Relaxed crystal structures

KPd2In3 (R-3m), relaxed in r2SCAN+rVV10:
{"group": "R-3m", "cell": {"a": 4.512, "c": 26.809}, "sites": [["K", "3b", 0, 0, 0.5], ["Pd", "6c", 0, 0, 0.367], ["In", "3a", 0, 0, 0], ["In", "6c", 0, 0, 0.2627]]}

Na2Pd2In3 (P-3m1), no spin, relaxed in r2SCAN+rVV10:
{"group": "P-3m1", "cell": {"a": 4.541, "c": 9.431}, "sites": [["In", "1a", 0, 0, 0], ["Pd", "2d", "1/3", "2/3", 0.0891], ["In", "2d", "1/3", "2/3", 0.7957], ["Na", "2d", "1/3", "2/3", 0.3952]]}

Li2MgPd3In2 (Pmmm), no spin, relaxed in r2SCAN+rVV10:
{"group": "Pmmm", "cell": {"a": 8.934, "b": 4.368, "c": 3.334}, "sites": [["Mg", "1e", 0, 0.5, 0], ["Pd", "1c", 0, 0, 0.5], ["In", "2i", 0.251, 0, 0], ["Pd", "2l", 0.2492, 0.5, 0.5], ["Li", "1d", 0.5, 0, 0.5], ["Li", "1f", 0.5, 0.5, 0]]}

Li5Pd6In5 (Pmmm), no spin, relaxed in r2SCAN+rVV10:
{"group": "Pmmm", "cell": {"a": 8.913, "b": 4.367, "c": 6.685}, "sites": [["In", "1e", 0, 0.5, 0], ["Li", "1g", 0, 0.5, 0.5], ["Pd", "2q", 0, 0, 0.2414], ["In", "2i", 0.2634, 0, 0], ["In", "2j", 0.2384, 0, 0.5], ["Pd", "4x", 0.251, 0.5, 0.2535], ["Li", "2s", 0.5, 0, 0.259], ["Li", "1f", 0.5, 0.5, 0], ["Li", "1h", 0.5, 0.5, 0.5]]}

Li5Pd6In5 (R-3m), relaxed in r2SCAN+rVV10:
{"group": "R-3m", "cell": {"a": 4.47, "c": 44.491}, "sites": [["Li", "3a", 0, 0, 0], ["Pd", "6c", 0, 0, 0.0625], ["Li", "6c", 0, 0, 0.1255], ["Pd", "6c", 0, 0, 0.1872], ["In", "6c", 0, 0, 0.2482], ["Pd", "6c", 0, 0, 0.3123], ["In", "6c", 0, 0, 0.3728], ["Li", "6c", 0, 0, 0.4383], ["In", "3b", 0, 0, 0.5]]}

Li2MgPd3In2 (R3m), relaxed in r2SCAN+rVV10:
{"group": "R3m", "cell": {"a": 4.474, "c": 44.886}, "sites": [["Mg", "3a", 0, 0, 0], ["In", "3a", 0, 0, 0.0643], ["Li", "3a", 0, 0, 0.1287], ["In", "3a", 0, 0, 0.193], ["Li", "3a", 0, 0, 0.2549], ["Pd", "3a", 0, 0, 0.3145], ["Pd", "3a", 0, 0, 0.3772], ["In", "3a", 0, 0, 0.4411], ["Pd", "3a", 0, 0, 0.5023], ["Li", "3a", 0, 0, 0.5631], ["In", "3a", 0, 0, 0.6256], ["Li", "3a", 0, 0, 0.6935], ["Pd", "3a", 0, 0, 0.7547], ["Mg", "3a", 0, 0, 0.8171], ["Pd", "3a", 0, 0, 0.8774], ["Pd", "3a", 0, 0, 0.9395]]}

Li2MgPd3In2 (Immm), no spin, relaxed in r2SCAN+rVV10:
{"group": "Immm", "cell": {"a": 17.657, "b": 4.341, "c": 3.385}, "sites": [["Mg", "2d", 0.5, 0, 0.5], ["Pd", "2c", 0.5, 0.5, 0], ["In", "4e", 0.1265, 0, 0], ["Pd", "4e", 0.3765, 0, 0], ["Li", "4f", 0.2446, 0.5, 0]]}

Li2MgPd3In2 (Pm), relaxed in r2SCAN+rVV10:
{"group": "Pm", "cell": {"a": 5.528, "b": 4.562, "c": 5.463, "beta": 110.51}, "sites": [["Li", "1a", 0, 0, 0], ["Li", "1a", -0.0054, 0, 0.5068], ["Mg", "1b", 0.265, 0.5, 0.7465], ["Pd", "1b", 0.252, 0.5, 0.2316], ["In", "1a", 0.4926, 0, 0.4963], ["Pd", "1a", 0.4961, 0, -0.004], ["In", "1b", 0.7614, 0.5, 0.2309], ["Pd", "1b", 0.7675, 0.5, 0.7345]]}

Li2MgPd3In2 (Pm), relaxed in r2SCAN:
{"group": "Pm", "cell": {"a": 5.553, "b": 4.584, "c": 5.482, "beta": 110.45}, "sites": [["Li", "1a", 0, 0, 0], ["Li", "1a", -0.006, 0, 0.5059], ["Mg", "1b", 0.2654, 0.5, 0.7481], ["Pd", "1b", 0.2517, 0.5, 0.2333], ["In", "1a", 0.4923, 0, 0.4971], ["Pd", "1a", 0.496, 0, -0.003], ["In", "1b", 0.7609, 0.5, 0.2299], ["Pd", "1b", 0.7675, 0.5, 0.7335]]}
